Relaxed structures from a DFT study of RuCl2(CO) adsorbed on Ru(0001)

They can include metastable forms and reference structures, such as a clean host or a free molecule. Learned potentials proposed many of the starting structures, and made any amorphous part.

A slab (CCl2ORu65), relaxed in rev-vdW-DF2 with the first 32 atoms held:
69
Lattice="10.8425 0 0 -5.4212 9.3898 0 0 0 22.5" pbc="T T F"
Ru 0 1.565 6
Ru 2.711 1.565 6
Ru 5.421 1.565 6
Ru 8.132 1.565 6
Ru -1.355 3.912 6
Ru 1.355 3.912 6
Ru 4.066 3.912 6
Ru 6.777 3.912 6
Ru -2.711 6.26 6
Ru 0 6.26 6
Ru 2.711 6.26 6
Ru 5.421 6.26 6
Ru -4.066 8.607 6
Ru -1.355 8.607 6
Ru 1.355 8.607 6
Ru 4.066 8.607 6
Ru 1.355 0.783 8.138
Ru 4.066 0.783 8.138
Ru 6.777 0.783 8.138
Ru 9.487 0.783 8.138
Ru 0 3.13 8.138
Ru 2.711 3.13 8.138
Ru 5.421 3.13 8.138
Ru 8.132 3.13 8.138
Ru -1.355 5.477 8.138
Ru 1.355 5.477 8.138
Ru 4.066 5.477 8.138
Ru 6.777 5.477 8.138
Ru -2.711 7.825 8.138
Ru 0 7.825 8.138
Ru 2.711 7.825 8.138
Ru 5.421 7.825 8.138
Ru 0.012 6.26 10.241
Ru -1.346 8.607 10.248
Ru 1.381 8.615 10.235
Ru 0.005 1.559 10.281
Ru 2.714 1.56 10.276
Ru 5.422 1.563 10.282
Ru 8.134 1.565 10.273
Ru -1.352 3.903 10.261
Ru 1.358 3.907 10.277
Ru 4.07 3.905 10.26
Ru 6.774 3.903 10.283
Ru -2.707 6.253 10.268
Ru 2.715 6.251 10.281
Ru 5.418 6.253 10.28
Ru -4.067 8.604 10.257
Ru 4.075 8.598 10.276
Ru 1.326 0.79 12.325
Ru 6.8 0.777 12.319
Ru 9.482 0.776 12.335
Ru -0.006 3.092 12.327
Ru 2.714 3.131 12.327
Ru 5.406 3.128 12.333
Ru 8.138 3.09 12.326
Ru 4.06 5.462 12.328
Ru 0.002 7.822 12.299
Ru 2.724 7.841 12.322
Ru 5.398 7.841 12.326
Ru 4.056 0.782 12.381
Ru 6.726 5.448 12.373
Ru -1.364 5.483 12.368
Ru 1.353 5.465 12.378
Ru -2.704 7.806 12.363
C -2.595 6.252 13.974
O 7.266 5.724 14.535
Ru -1.015 7.236 14.493
Cl 3.906 0.121 14.748
Cl 0.731 5.69 14.752

A slab (CCl2ORu65), relaxed in rev-vdW-DF2 with the first 32 atoms held:
69
Lattice="10.8425 0 0 -5.4212 9.3898 0 0 0 22.5" pbc="T T F"
Ru 0 1.565 6
Ru 2.711 1.565 6
Ru 5.421 1.565 6
Ru 8.132 1.565 6
Ru -1.355 3.912 6
Ru 1.355 3.912 6
Ru 4.066 3.912 6
Ru 6.777 3.912 6
Ru -2.711 6.26 6
Ru 0 6.26 6
Ru 2.711 6.26 6
Ru 5.421 6.26 6
Ru -4.066 8.607 6
Ru -1.355 8.607 6
Ru 1.355 8.607 6
Ru 4.066 8.607 6
Ru 1.355 0.783 8.138
Ru 4.066 0.783 8.138
Ru 6.777 0.783 8.138
Ru 9.487 0.783 8.138
Ru 0 3.13 8.138
Ru 2.711 3.13 8.138
Ru 5.421 3.13 8.138
Ru 8.132 3.13 8.138
Ru -1.355 5.477 8.138
Ru 1.355 5.477 8.138
Ru 4.066 5.477 8.138
Ru 6.777 5.477 8.138
Ru -2.711 7.825 8.138
Ru 0 7.825 8.138
Ru 2.711 7.825 8.138
Ru 5.421 7.825 8.138
Ru 0.011 1.56 10.249
Ru -1.335 3.925 10.247
Ru 4.051 3.924 10.232
Ru 2.72 1.555 10.282
Ru 5.431 1.558 10.266
Ru 8.146 1.555 10.266
Ru 1.357 3.906 10.274
Ru 6.781 3.908 10.264
Ru 5.435 6.249 10.283
Ru -2.713 6.252 10.289
Ru 0.008 6.26 10.277
Ru 2.715 6.261 10.279
Ru -4.055 8.599 10.264
Ru -1.35 8.598 10.278
Ru 1.357 8.605 10.266
Ru 4.064 8.599 10.274
Ru 1.355 0.773 12.346
Ru -0.026 3.13 12.348
Ru 5.32 3.127 12.337
Ru 8.188 3.08 12.33
Ru 2.755 3.165 12.304
Ru -1.323 5.492 12.32
Ru 1.366 5.47 12.329
Ru 4.043 5.487 12.318
Ru -2.708 7.814 12.324
Ru -0.002 7.782 12.327
Ru 2.701 7.823 12.327
Ru 5.418 7.795 12.314
Ru 4.054 0.755 12.375
Ru 6.797 0.764 12.445
Ru 9.511 0.765 12.351
Ru 6.785 5.494 12.413
C 5.648 1.345 14.084
Cl 0.047 1.564 14.275
Ru 6.752 2.961 14.292
O 4.642 0.85 14.598
Cl 6.963 5.208 14.889

A slab (CCl2ORu65), relaxed in rev-vdW-DF2 with the first 32 atoms held:
69
Lattice="10.8425 0 0 -5.4212 9.3898 0 0 0 22.5" pbc="T T F"
Ru 0 1.565 6
Ru 2.711 1.565 6
Ru 5.421 1.565 6
Ru 8.132 1.565 6
Ru -1.355 3.912 6
Ru 1.355 3.912 6
Ru 4.066 3.912 6
Ru 6.777 3.912 6
Ru -2.711 6.26 6
Ru 0 6.26 6
Ru 2.711 6.26 6
Ru 5.421 6.26 6
Ru -4.066 8.607 6
Ru -1.355 8.607 6
Ru 1.355 8.607 6
Ru 4.066 8.607 6
Ru 1.355 0.783 8.138
Ru 4.066 0.783 8.138
Ru 6.777 0.783 8.138
Ru 9.487 0.783 8.138
Ru 0 3.13 8.138
Ru 2.711 3.13 8.138
Ru 5.421 3.13 8.138
Ru 8.132 3.13 8.138
Ru -1.355 5.477 8.138
Ru 1.355 5.477 8.138
Ru 4.066 5.477 8.138
Ru 6.777 5.477 8.138
Ru -2.711 7.825 8.138
Ru 0 7.825 8.138
Ru 2.711 7.825 8.138
Ru 5.421 7.825 8.138
Ru 2.694 6.263 10.239
Ru 5.426 6.265 10.234
Ru 0.011 1.555 10.268
Ru 2.716 1.558 10.27
Ru 5.434 1.559 10.28
Ru 8.141 1.558 10.281
Ru -1.356 3.91 10.266
Ru 1.369 3.906 10.273
Ru 4.076 3.895 10.259
Ru 6.779 3.912 10.278
Ru -2.711 6.249 10.268
Ru 0.008 6.25 10.271
Ru -4.063 8.591 10.28
Ru -1.345 8.604 10.281
Ru 1.36 8.606 10.282
Ru 4.079 8.603 10.278
Ru 4.064 0.749 12.325
Ru 1.371 0.786 12.329
Ru 6.788 0.77 12.332
Ru 9.492 0.822 12.331
Ru 0.004 3.128 12.327
Ru 2.683 3.124 12.327
Ru 8.169 3.116 12.328
Ru 4.02 5.436 12.278
Ru -1.322 5.478 12.327
Ru 1.374 5.457 12.321
Ru -2.668 7.843 12.329
Ru 0 7.813 12.328
Ru 5.423 3.107 12.386
Ru 6.858 5.479 12.436
Ru 2.717 7.833 12.367
Ru 5.426 7.841 12.399
Ru 5.12 5.628 14.405
C 7.138 5.67 14.4
Cl 4.107 7.781 14.517
Cl 5.082 3.306 14.82
O -3.017 5.773 15.361

A slab (CCl2ORu65), relaxed in rev-vdW-DF2 with the first 32 atoms held:
69
Lattice="10.8425 0 0 -5.4212 9.3898 0 0 0 22.5" pbc="T T F"
Ru 0 1.565 6
Ru 2.711 1.565 6
Ru 5.421 1.565 6
Ru 8.132 1.565 6
Ru -1.355 3.912 6
Ru 1.355 3.912 6
Ru 4.066 3.912 6
Ru 6.777 3.912 6
Ru -2.711 6.26 6
Ru 0 6.26 6
Ru 2.711 6.26 6
Ru 5.421 6.26 6
Ru -4.066 8.607 6
Ru -1.355 8.607 6
Ru 1.355 8.607 6
Ru 4.066 8.607 6
Ru 1.355 0.783 8.138
Ru 4.066 0.783 8.138
Ru 6.777 0.783 8.138
Ru 9.487 0.783 8.138
Ru 0 3.13 8.138
Ru 2.711 3.13 8.138
Ru 5.421 3.13 8.138
Ru 8.132 3.13 8.138
Ru -1.355 5.477 8.138
Ru 1.355 5.477 8.138
Ru 4.066 5.477 8.138
Ru 6.777 5.477 8.138
Ru -2.711 7.825 8.138
Ru 0 7.825 8.138
Ru 2.711 7.825 8.138
Ru 5.421 7.825 8.138
Ru 8.131 1.563 10.245
Ru -1.353 3.914 10.245
Ru 6.766 3.919 10.235
Ru 0.007 1.561 10.268
Ru 2.726 1.559 10.283
Ru 5.429 1.555 10.28
Ru 1.368 3.909 10.259
Ru 4.072 3.903 10.276
Ru -2.698 6.258 10.28
Ru 0.01 6.255 10.277
Ru 2.719 6.255 10.279
Ru 5.433 6.259 10.276
Ru -4.053 8.597 10.282
Ru -1.343 8.601 10.26
Ru 1.365 8.601 10.277
Ru 4.076 8.598 10.259
Ru 4.075 0.769 12.329
Ru 2.744 3.149 12.326
Ru 5.418 3.145 12.321
Ru 8.139 3.126 12.301
Ru 1.393 5.484 12.326
Ru 4.077 5.471 12.335
Ru 6.762 5.473 12.32
Ru -2.693 7.824 12.329
Ru 0 7.825 12.329
Ru 2.724 7.79 12.326
Ru 5.42 7.786 12.326
Ru 1.408 0.751 12.374
Ru 6.784 0.768 12.38
Ru 9.503 0.789 12.363
Ru 0.001 3.113 12.364
Ru -1.339 5.477 12.381
C -0.067 1.603 13.977
O 0.894 1.048 14.544
Ru 9.164 2.531 14.495
Cl 7.42 0.983 14.746
Cl -1.2 4.816 14.744

A slab (CCl2ORu65), relaxed in rev-vdW-DF2 with the first 32 atoms held:
69
Lattice="10.8425 0 0 -5.4212 9.3898 0 0 0 22.5" pbc="T T F"
Ru 0 1.565 6
Ru 2.711 1.565 6
Ru 5.421 1.565 6
Ru 8.132 1.565 6
Ru -1.355 3.912 6
Ru 1.355 3.912 6
Ru 4.066 3.912 6
Ru 6.777 3.912 6
Ru -2.711 6.26 6
Ru 0 6.26 6
Ru 2.711 6.26 6
Ru 5.421 6.26 6
Ru -4.066 8.607 6
Ru -1.355 8.607 6
Ru 1.355 8.607 6
Ru 4.066 8.607 6
Ru 1.355 0.783 8.138
Ru 4.066 0.783 8.138
Ru 6.777 0.783 8.138
Ru 9.487 0.783 8.138
Ru 0 3.13 8.138
Ru 2.711 3.13 8.138
Ru 5.421 3.13 8.138
Ru 8.132 3.13 8.138
Ru -1.355 5.477 8.138
Ru 1.355 5.477 8.138
Ru 4.066 5.477 8.138
Ru 6.777 5.477 8.138
Ru -2.711 7.825 8.138
Ru 0 7.825 8.138
Ru 2.711 7.825 8.138
Ru 5.421 7.825 8.138
Ru 0.009 1.55 10.243
Ru 4.069 8.589 10.24
Ru 2.702 1.565 10.283
Ru 5.427 1.562 10.272
Ru 8.136 1.564 10.267
Ru -1.349 3.91 10.279
Ru 1.355 3.91 10.264
Ru 4.073 3.906 10.278
Ru 6.781 3.916 10.273
Ru -2.702 6.261 10.282
Ru 0 6.253 10.266
Ru 2.71 6.261 10.271
Ru 5.427 6.254 10.28
Ru -4.057 8.614 10.281
Ru -1.351 8.61 10.264
Ru 1.362 8.612 10.271
Ru 9.433 0.744 12.317
Ru 4.084 0.788 12.327
Ru 6.76 0.75 12.333
Ru 5.392 3.137 12.325
Ru 2.744 3.155 12.328
Ru -1.355 5.526 12.332
Ru 1.38 5.504 12.325
Ru 4.056 5.478 12.329
Ru 6.767 5.5 12.329
Ru -2.692 7.807 12.329
Ru -0.007 7.83 12.329
Ru 5.417 7.792 12.33
Ru 2.726 7.853 12.321
Ru 1.368 0.772 12.412
Ru 8.115 3.129 12.387
Ru 0.04 3.223 12.423
Ru -0.74 1.734 14.421
C 0.174 3.537 14.375
Cl 1.053 0.286 14.779
Cl 8.014 2.742 14.813
O 0.484 4.163 15.334
